Relaxed crystal structures

Tb3SnN (Pm-3m), relaxed in r2SCAN:
{"group": "Pm-3m", "cell": {"a": 4.806}, "sites": [["Tb", "3c", 0, 0.5, 0.5], ["Sn", "1a", 0, 0, 0], ["N", "1b", 0.5, 0.5, 0.5]]}

Hf3InN (Cmcm), relaxed in r2SCAN:
{"group": "Cmcm", "cell": {"a": 3.319, "b": 11.759, "c": 9.051}, "sites": [["Hf", "4c", 0, 0.0341, 0.25], ["Hf", "8f", 0, 0.378, 0.0359], ["In", "4c", 0, 0.7465, 0.25], ["N", "4a", 0, 0, 0]]}

Hf3SnN (Cmcm), relaxed in r2SCAN:
{"group": "Cmcm", "cell": {"a": 3.359, "b": 11.802, "c": 8.856}, "sites": [["Hf", "4c", 0, 0.0395, 0.25], ["Hf", "8f", 0, 0.3773, 0.0434], ["Sn", "4c", 0, 0.7434, 0.25], ["N", "4a", 0, 0, 0]]}

Hf3GeN (Cmcm), relaxed in r2SCAN:
{"group": "Cmcm", "cell": {"a": 3.44, "b": 11.005, "c": 8.497}, "sites": [["Hf", "4c", 0, 0.0571, 0.25], ["Hf", "8f", 0, 0.3694, 0.0529], ["Ge", "4c", 0, 0.7465, 0.25], ["N", "4a", 0, 0, 0]]}

Hf3SbN (Cmcm), relaxed in r2SCAN:
{"group": "Cmcm", "cell": {"a": 3.48, "b": 11.58, "c": 8.657}, "sites": [["Hf", "4c", 0, 0.0447, 0.25], ["Hf", "8f", 0, 0.3745, 0.0488], ["Sb", "4c", 0, 0.7428, 0.25], ["N", "4a", 0, 0, 0]]}

Hf3BN (Cmcm), relaxed in r2SCAN:
{"group": "Cmcm", "cell": {"a": 3.302, "b": 10.526, "c": 8.236}, "sites": [["Hf", "4c", 0, 0.0775, 0.25], ["Hf", "8f", 0, 0.3633, 0.0675], ["B", "4c", 0, 0.7438, 0.25], ["N", "4a", 0, 0, 0]]}

Hf3BN (R-3m), relaxed in r2SCAN:
{"group": "R-3m", "cell": {"a": 3.194, "c": 49.369}, "sites": [["Hf", "6c", 0, 0, 0.0345], ["Hf", "6c", 0, 0, 0.2451], ["Hf", "6c", 0, 0, 0.1405], ["B", "6c", 0, 0, 0.3336], ["N", "6c", 0, 0, 0.4474]]}

Hf3BN (P21/m), relaxed in r2SCAN:
{"group": "P2_1/m", "cell": {"a": 8.847, "b": 3.211, "c": 5.128, "beta": 98.19}, "sites": [["Hf", "2e", 0.1285, 0.25, 0.1623], ["Hf", "2e", 0.7653, 0.25, 0.3049], ["Hf", "2e", 0.5529, 0.25, 0.7656], ["B", "2e", 0.0187, 0.25, 0.586], ["N", "2e", 0.3433, 0.25, 0.9667]]}

Hf3BN (P21/m), relaxed in PBEsol:
{"group": "P2_1/m", "cell": {"a": 8.796, "b": 3.191, "c": 5.095, "beta": 98.08}, "sites": [["Hf", "2e", 0.1278, 0.25, 0.1612], ["Hf", "2e", 0.7649, 0.25, 0.3059], ["Hf", "2e", 0.5535, 0.25, 0.7671], ["B", "2e", 0.0183, 0.25, 0.5858], ["N", "2e", 0.3423, 0.25, 0.9665]]}

Hf3GeN (Cmcm), relaxed in PBEsol:
{"group": "Cmcm", "cell": {"a": 3.405, "b": 10.958, "c": 8.478}, "sites": [["Hf", "4c", 0, 0.0559, 0.25], ["Hf", "8f", 0, 0.3697, 0.0526], ["Ge", "4c", 0, 0.7467, 0.25], ["N", "4a", 0, 0, 0]]}
